Relaxed structures: In0.375Ga0.625As/In0.375Ga0.625P on GaAs(110)

Each layer is strained to the substrate's lattice, and an alloy is one quasirandom cell.

A superlattice of the two layers (As32Ga40In24P32), relaxed in r2SCAN:
128
Lattice="7.9917 0 0 0 11.302 0 0 0 32.5186" pbc="T T T"
In 7.968 0.016 1.035
As 5.985 4.043 1.046
In 4.043 5.757 1.026
In 7.93 5.756 1.028
As 2.102 9.828 1.046
As 5.903 9.777 1.045
Ga 4.036 11.286 1.016
As 1.99 4.236 1.052
As 4.078 1.264 3.128
As 7.985 7.254 3.137
In 2.035 2.829 3.19
Ga 5.948 2.796 3.177
As 4.018 7.141 3.24
Ga 2.04 8.569 3.175
Ga 5.966 8.571 3.174
As 7.903 1.384 3.252
As 5.883 4.165 5.239
As 2.098 4.364 5.245
Ga 4.044 5.743 5.234
In 7.934 5.746 5.234
As 1.999 9.932 5.238
As 5.993 9.887 5.238
Ga 4.024 11.284 5.229
Ga 7.961 11.291 5.234
As 7.903 1.384 7.216
As 4.019 7.144 7.224
As 4.077 1.265 7.328
In 2.034 2.823 7.296
Ga 5.948 2.791 7.299
As 7.984 7.255 7.33
Ga 2.039 8.564 7.301
Ga 5.967 8.569 7.302
In 7.972 0.008 9.425
As 5.984 4.041 9.431
As 1.991 4.238 9.43
In 4.045 5.746 9.425
In 7.927 5.74 9.424
As 2.1 9.826 9.43
As 5.903 9.784 9.431
Ga 4.031 11.273 9.425
As 4.077 1.266 11.52
As 7.985 7.256 11.516
As 7.902 1.384 11.632
In 2.034 2.824 11.565
Ga 5.948 2.792 11.564
As 4.019 7.143 11.625
Ga 2.04 8.565 11.561
Ga 5.967 8.569 11.561
As 5.883 4.163 13.631
As 2.096 4.361 13.62
Ga 4.043 5.744 13.614
In 7.934 5.751 13.613
As 1.998 9.929 13.629
As 5.992 9.882 13.631
Ga 4.024 11.286 13.616
Ga 7.959 11.292 13.613
As 7.902 1.38 15.597
As 4.016 7.138 15.609
As 4.076 1.261 15.715
In 2.032 2.831 15.684
Ga 5.948 2.801 15.707
As 7.984 7.253 15.713
Ga 2.041 8.574 15.707
Ga 5.962 8.575 15.711
P 5.985 4.046 17.745
P 1.99 4.234 17.739
P 2.108 9.825 17.745
P 5.893 9.783 17.746
In 4.036 5.663 17.763
In 7.937 5.664 17.76
Ga 4.031 11.201 17.772
In 7.97 11.221 17.753
P 4.085 1.263 19.723
In 2.03 2.744 19.743
Ga 5.952 2.734 19.744
P 7.983 7.255 19.715
Ga 2.035 8.509 19.743
Ga 5.968 8.504 19.743
P 7.895 1.377 19.821
P 4.017 7.144 19.82
P 5.882 4.163 21.679
P 2.107 4.349 21.674
Ga 4.034 5.688 21.684
In 7.951 5.679 21.684
P 1.999 9.928 21.679
P 5.993 9.878 21.679
Ga 4.031 11.225 21.687
Ga 7.953 11.242 21.684
P 7.895 1.376 23.547
In 2.031 2.75 23.609
Ga 5.952 2.739 23.616
P 4.016 7.141 23.552
Ga 2.036 8.515 23.617
Ga 5.967 8.506 23.617
P 4.086 1.262 23.655
P 7.984 7.255 23.654
P 5.986 4.044 25.62
P 1.989 4.23 25.621
In 4.034 5.675 25.625
In 7.94 5.68 25.626
P 2.109 9.824 25.62
P 5.894 9.775 25.619
Ga 4.037 11.216 25.626
In 7.967 11.231 25.625
P 4.086 1.261 27.598
In 2.031 2.749 27.633
Ga 5.952 2.738 27.623
P 7.984 7.253 27.6
Ga 2.036 8.514 27.622
Ga 5.967 8.506 27.621
P 7.895 1.376 27.705
P 4.016 7.142 27.699
P 5.881 4.166 29.553
P 2.108 4.352 29.564
Ga 4.034 5.685 29.567
In 7.951 5.674 29.57
P 1.999 9.93 29.555
P 5.994 9.882 29.553
Ga 4.031 11.223 29.567
Ga 7.954 11.239 29.569
P 7.895 1.382 31.426
P 4.018 7.148 31.427
P 4.087 1.269 31.528
In 2.032 2.741 31.484
Ga 5.952 2.728 31.471
P 7.984 7.257 31.531
Ga 2.034 8.502 31.475
Ga 5.971 8.497 31.472
